Relaxed point defects in Sc6Sb5Te (C2/m)

Each is one defect in a periodic cell, named by the atoms that it adds and removes. Nearby atoms may have rearranged, and its site needn't be the most stable one. Unless it was free, the lattice is the bulk crystal's, which may come from another functional.

One interstitial Si atom (Sb30Sc36SiTe6), relaxed in r2SCAN+rVV10 with the lattice free:
73
Lattice="0.0009 -12.4393 0.0037 8.3801 18.6563 6.8181 3.5934 18.6526 20.47" pbc="T T T"
Sc 1.288 -6.221 1.695
Sc 1.223 -2.12 1.679
Sc 1.159 2.106 1.78
Sb 2.425 -4.146 3.422
Te 2.399 -0.015 3.447
Sb 2.395 4.146 3.45
Sc 3.577 6.218 5.139
Sc 3.643 -2.123 5.153
Sc 3.612 2.104 5.174
Sb 1.209 -6.214 6.803
Sb 1.21 -2.063 6.803
Sb 4.822 4.173 6.823
Sb 4.811 8.26 6.827
Sb 4.823 12.426 6.821
Sc 2.46 -0.021 8.467
Sc 2.39 4.117 8.454
Sc 6.051 6.216 8.509
Sc 2.387 8.321 8.483
Sc 5.987 10.32 8.5
Sc 6.047 14.542 8.464
Sb 3.694 2.072 10.123
Te 3.599 6.219 10.206
Sb 3.598 10.347 10.208
Te 7.226 12.43 10.207
Sb 7.23 16.575 10.203
Sb 7.168 8.29 10.256
Sc 4.859 4.106 11.891
Sc 4.796 12.432 11.881
Sc 8.406 14.541 11.949
Sc 4.799 8.324 11.959
Sc 8.397 10.326 11.969
Sc 8.332 18.645 11.957
Sb 2.478 4.264 13.573
Sb 5.971 6.206 13.628
Sb 2.403 8.25 13.649
Sb 5.968 10.392 13.626
Sb 2.469 12.313 13.587
Sb 5.952 14.484 13.6
Sb 9.572 20.695 13.638
Sc 7.209 12.471 15.263
Sc 7.153 16.513 15.261
Sc 7.141 20.762 15.281
Sc 3.662 6.236 15.383
Sc 3.602 10.278 15.38
Sc 3.59 14.54 15.418
Sb 8.343 22.871 16.948
Sb 8.37 14.509 17.006
Te 8.356 18.583 16.967
Sb 4.827 8.282 17.092
Te 4.817 12.436 17.055
Sb 4.821 16.563 17.057
Sc 9.614 20.765 18.336
Sc 9.592 16.489 18.74
Sc 9.525 24.902 18.723
Sc 6.023 10.372 18.763
Sc 6.056 14.536 18.802
Sc 5.952 18.595 18.756
Sb 7.051 20.692 20.438
Sb 3.643 10.365 20.502
Sb 3.655 14.472 20.468
Sb 7.231 16.613 20.481
Sb 3.641 18.661 20.5
Sb 7.228 24.851 20.478
Si 9.57 20.721 20.874
Sc 8.379 26.975 22.151
Sc 8.448 18.621 22.282
Sc 8.384 22.769 22.262
Te 9.614 24.887 23.91
Sb 9.616 28.972 23.913
Sb 9.609 20.721 24.065
Sc 10.847 22.779 25.645
Sc 10.835 26.972 25.646
Sc 10.782 31.054 25.634
